Relaxed structures from a DFT study of the reaction F* + H* → HF(g) (recombinative desorption) at neighbouring atoms of two dimers in one row (Ge-F and Ge-H) on otherwise H-covered Si(001)-2×1

They can include metastable forms and reference structures, such as a clean host or a free molecule. Learned potentials proposed many of the starting structures, and made any amorphous part.

A slab (FGe2H47Si110), relaxed in r2SCAN+rVV10 with the first 64 atoms held:
160
Lattice="15.3748 0 0 0 15.3748 0 0 0 25" pbc="T T F"
H 1.922 0.789 6
H 5.766 0.789 6
H 9.609 0.789 6
H 13.453 0.789 6
H 1.922 3.055 6
H 5.766 3.055 6
H 9.609 3.055 6
H 13.453 3.055 6
H 1.922 4.633 6
H 5.766 4.633 6
H 9.609 4.633 6
H 13.453 4.633 6
H 1.922 6.899 6
H 5.766 6.899 6
H 9.609 6.899 6
H 13.453 6.899 6
H 1.922 8.476 6
H 5.766 8.476 6
H 9.609 8.476 6
H 13.453 8.476 6
H 1.922 10.742 6
H 5.766 10.742 6
H 9.609 10.742 6
H 13.453 10.742 6
H 1.922 12.32 6
H 5.766 12.32 6
H 9.609 12.32 6
H 13.453 12.32 6
H 1.922 14.586 6
H 5.766 14.586 6
H 9.609 14.586 6
H 13.453 14.586 6
Si 1.922 1.922 6.968
Si 5.766 1.922 6.968
Si 9.609 1.922 6.968
Si 13.453 1.922 6.968
Si 1.922 5.766 6.968
Si 5.766 5.766 6.968
Si 9.609 5.766 6.968
Si 13.453 5.766 6.968
Si 1.922 9.609 6.968
Si 5.766 9.609 6.968
Si 9.609 9.609 6.968
Si 13.453 9.609 6.968
Si 1.922 13.453 6.968
Si 5.766 13.453 6.968
Si 9.609 13.453 6.968
Si 13.453 13.453 6.968
Si 0 1.922 8.327
Si 3.844 1.922 8.327
Si 7.687 1.922 8.327
Si 11.531 1.922 8.327
Si 0 5.766 8.327
Si 3.844 5.766 8.327
Si 7.687 5.766 8.327
Si 11.531 5.766 8.327
Si 0 9.609 8.327
Si 3.844 9.609 8.327
Si 7.687 9.609 8.327
Si 11.531 9.609 8.327
Si 0 13.453 8.327
Si 3.844 13.453 8.327
Si 7.687 13.453 8.327
Si 11.531 13.453 8.327
Si 3.876 0 9.683
Si 7.656 0 9.685
Si 11.566 0 9.683
Si 15.343 0 9.683
Si 3.874 3.842 9.681
Si 7.655 3.844 9.685
Si 11.565 3.844 9.683
Si 15.343 3.843 9.683
Si 3.876 7.687 9.684
Si 7.655 7.688 9.686
Si 11.563 7.687 9.686
Si 15.342 7.687 9.684
Si 3.874 11.532 9.682
Si 7.655 11.53 9.686
Si 11.562 11.531 9.686
Si 15.342 11.532 9.683
Si 1.922 0 10.958
Si 9.612 0 10.957
Si 1.922 3.843 10.958
Si 9.611 3.845 10.959
Si 1.922 7.687 10.958
Si 9.608 7.688 10.965
Si 1.921 11.532 10.958
Si 9.609 11.53 10.965
Si 5.765 0.001 11.125
Si 13.455 0.001 11.124
Si 5.761 3.839 11.12
Si 13.455 3.841 11.123
Si 5.766 7.686 11.126
Si 13.454 7.686 11.126
Si 5.762 11.536 11.123
Si 13.454 11.534 11.123
Si 1.922 1.922 12.274
Si 9.611 1.922 12.273
Si 1.922 5.765 12.274
Si 9.612 5.765 12.282
Si 1.921 9.61 12.273
Si 9.61 9.607 12.287
Si 1.922 13.453 12.274
Si 9.609 13.455 12.277
Si 5.764 1.922 12.527
Si 13.455 1.921 12.526
Si 5.753 5.758 12.52
Si 13.459 5.761 12.523
Si 5.751 9.614 12.52
Si 13.458 9.612 12.522
Si 5.762 13.456 12.528
Si 13.454 13.455 12.526
Si 0.11 1.922 13.767
Si 3.734 1.922 13.768
Si 7.798 1.921 13.764
Si 11.424 1.921 13.766
Si 7.779 5.711 13.756
Si 0.111 5.765 13.767
Si 3.73 5.765 13.77
Si 11.435 5.758 13.771
Si 0.11 9.609 13.767
Si 3.729 9.61 13.77
Si 7.775 9.638 13.757
Si 11.436 9.613 13.773
Si 0.109 13.453 13.767
Si 3.732 13.453 13.769
Si 7.794 13.48 13.763
Si 11.426 13.457 13.768
Si 0.717 0 14.987
Si 3.125 0 14.988
Si 8.405 0.011 14.989
Si 10.814 0.003 14.989
Si 0.717 3.843 14.988
Si 3.125 3.843 14.99
Si 8.41 3.824 14.998
Si 10.817 3.839 14.992
Si 0.718 7.687 14.986
Si 3.127 7.687 14.991
Ge 8.43 7.675 14.954
Si 10.884 7.685 14.999
Si 0.717 11.531 14.987
Si 3.125 11.532 14.989
Si 10.85 11.535 14.999
Ge 8.405 11.552 15.036
H 0.18 0 16.38
H 3.661 0.001 16.382
H 7.866 0.008 16.381
H 11.351 0.005 16.382
H 0.179 3.843 16.38
H 3.661 3.843 16.383
H 7.867 3.828 16.387
H 11.356 3.837 16.384
H 0.18 7.687 16.378
H 3.662 7.687 16.384
H 11.384 7.683 16.404
H 0.179 11.53 16.38
H 3.661 11.532 16.382
H 11.398 11.538 16.387
H 7.845 11.545 16.463
F 7.796 7.678 16.598
